Relaxed crystal structures

Mn(OH)F (Pmn21), relaxed in r2SCAN+U:
{"group": "Pmn2_1", "cell": {"a": 3.28, "b": 4.684, "c": 5.294}, "sites": [["Mn", "2a", 0, 0.2674, 0], ["O", "2a", 0, 0.4853, 0.3583], ["F", "2a", 0, 0.0064, 0.6558], ["H", "2a", 0, 0.3187, 0.4685]]}

Mn2OBr2 (I4/mmm), relaxed in r2SCAN+U:
{"group": "I4/mmm", "cell": {"a": 4.149, "c": 13.128}, "sites": [["Mn", "4c", 0, 0.5, 0], ["O", "2a", 0, 0, 0], ["Br", "4e", 0, 0, 0.3579]]}

Mn2OCl2 (Fdd2), relaxed in r2SCAN+U:
{"group": "Fdd2", "cell": {"a": 10.215, "b": 10.791, "c": 6.977}, "sites": [["Mn", "16b", 0.1197, 0.1334, 0.1], ["O", "8a", 0, 0, -0.0162], ["Cl", "16b", 0.309, 0.9793, 0.0612]]}

MnGaO3 (Cc), relaxed in r2SCAN+U:
{"group": "Cc", "cell": {"a": 8.489, "b": 5.208, "c": 5.385, "beta": 122.58}, "sites": [["Mn", "4a", 0.098, 0.2511, 0.544], ["Ga", "4a", 0.899, 0.2439, 0.925], ["O", "4a", -0.0043, 0.57, 0.2323], ["O", "4a", 0.1534, 0.1204, 0.257], ["O", "4a", 0.8508, 0.0975, 0.252]]}

Mn2GeO5 (C2/c), relaxed in r2SCAN:
{"group": "C2/c", "cell": {"a": 8.052, "b": 7.553, "c": 7.032, "beta": 116.69}, "sites": [["Mn", "4a", 0, 0, 0], ["Mn", "4c", 0.25, 0.25, 0], ["Ge", "4e", 0, 0.392, 0.25], ["O", "4e", 0, 0.9072, 0.25], ["O", "8f", 0.0588, 0.2484, 0.0937], ["O", "8f", 0.3017, 0.0168, 0.1078]]}

Mn2OBr2 (I-4m2), relaxed in r2SCAN+U:
{"group": "I-4m2", "cell": {"a": 3.812, "c": 16.039}, "sites": [["Mn", "4f", 0, 0.5, 0.0502], ["O", "2a", 0, 0, 0], ["Br", "4e", 0, 0, 0.3468]]}
